Relaxed crystal structures

Hf2Zr2O (Cmce), relaxed in r2SCAN:
{"group": "Cmce", "cell": {"a": 6.515, "b": 11.202, "c": 5.126}, "sites": [["Zr", "8e", 0.25, 0.082, 0.25], ["Hf", "8f", 0, 0.8343, 0.2523], ["O", "4a", 0, 0, 0]]}
